Relaxed point defects in Ba2CeO4 (Pbam)

Each is one defect in a periodic cell, named by the atoms that it adds and removes. Nearby atoms may have rearranged, and its site needn't be the most stable one. Unless it was free, the lattice is the bulk crystal's, which may come from another functional.

Ba in place of one Ce atom (Ba33Ce15O64, charge -2), relaxed in r2SCAN:
112
Lattice="0 10.8912 -7.3875 0 -10.8912 -7.3875 -12.9111 0 -7.3875" pbc="T T T"
O -7.799 -0.486 -18.479
Ba -12.55 3.537 -18.454
Ba -10.095 -1.941 -18.445
Ba -9.283 1.942 -18.449
O -11.385 0.471 -18.138
O -8.794 -3.449 -16.61
O -12.049 -2.056 -16.584
Ce -6.454 0.001 -16.622
O -7.319 2.003 -16.62
O -10.517 3.451 -16.605
O -1.527 -0.471 -15.102
Ba -12.549 -7.356 -14.79
O -8.301 -5.932 -14.758
O -11.043 -4.964 -14.759
Ba -6.856 -3.514 -14.768
Ba -10.094 -1.938 -14.774
Ba -3.628 -1.944 -14.795
O -7.83 -0.491 -14.785
O -5.113 0.486 -14.761
Ba -9.302 1.923 -14.775
Ba -2.818 1.942 -14.798
Ba -12.515 3.519 -14.771
Ba -6.071 3.513 -14.775
O -8.304 4.976 -14.765
O -11.04 5.882 -14.819
O -11.528 0.483 -14.703
O -10.56 -7.47 -12.927
Ce -9.69 -5.456 -12.928
Ce -3.221 -5.436 -12.926
O -8.815 -3.45 -12.928
O -2.351 -3.422 -12.926
O -12.037 -2.036 -12.928
O -5.609 -2 -12.927
Ce -6.465 0 -12.926
Ba 0 -0.001 -12.926
O -7.343 1.999 -12.925
O -1.041 2.371 -12.927
O -10.531 3.462 -12.926
O -4.163 3.463 -12.927
Ce -3.217 5.413 -12.928
Ce -9.694 5.479 -12.928
O -8.748 7.428 -12.927
O -11.87 8.52 -12.927
O -11.528 0.484 -11.152
Ba -6.055 -7.38 -11.087
O -8.3 -5.928 -11.091
O -1.868 -5.927 -11.095
O -11.042 -4.963 -11.098
O -4.61 -4.959 -11.095
Ba -6.857 -3.51 -11.088
Ba -0.36 -3.536 -11.065
Ba -10.094 -1.937 -11.08
Ba -3.628 -1.944 -11.059
O -7.831 -0.49 -11.068
O -5.112 0.486 -11.093
Ba -9.304 1.922 -11.075
Ba -2.818 1.942 -11.056
Ba -12.515 3.52 -11.082
Ba -6.07 3.514 -11.076
O -8.305 4.976 -11.088
O -4.605 5.915 -11.086
Ba -6.838 7.376 -11.077
O -1.872 5.01 -11.037
O -11.039 5.882 -11.035
O -1.528 -0.47 -10.751
O -0.863 -8.833 -9.269
O -12.049 -2.058 -9.268
O -4.118 -7.442 -9.244
Ce -9.671 -5.451 -9.233
Ce -3.238 -5.441 -9.234
O -2.393 -3.452 -9.216
O -8.794 -3.45 -9.242
O -5.593 -2.002 -9.234
Ce -6.453 0.001 -9.233
Ce -0.002 0.001 -9.193
O -7.318 2.003 -9.233
O -0.862 2.059 -9.198
O -4.116 3.45 -9.222
O -10.516 3.452 -9.25
Ce -9.672 5.44 -9.231
Ce -3.238 5.451 -9.231
O -2.394 7.438 -9.25
O -5.593 8.889 -9.233
O -11.386 0.472 -7.716
O -1.871 -5.882 -7.43
O -4.607 -4.978 -7.379
Ba -6.837 -3.514 -7.387
Ba -0.395 -3.52 -7.382
Ba -10.093 -1.94 -7.408
Ba -3.61 -1.924 -7.392
O -7.797 -0.485 -7.374
O -5.08 0.491 -7.396
Ba -9.283 1.944 -7.407
Ba -2.815 1.939 -7.386
Ba -6.055 3.513 -7.381
O -1.868 4.963 -7.371
O -4.609 5.931 -7.371
Ba -0.362 7.355 -7.401
O -1.384 -0.483 -7.314
O -2.381 -3.461 -5.54
O -5.569 -1.997 -5.538
Ce -6.447 0.002 -5.537
Ce 0 0 -5.538
O -7.303 2.003 -5.54
O -0.872 2.037 -5.539
O -4.096 3.45 -5.539
O -1.384 -0.483 -3.765
Ba -0.396 -3.518 -3.696
Ba -3.608 -1.923 -3.687
O -5.079 0.491 -3.682
Ba -2.816 1.938 -3.691
Ce -0.002 0 -1.888
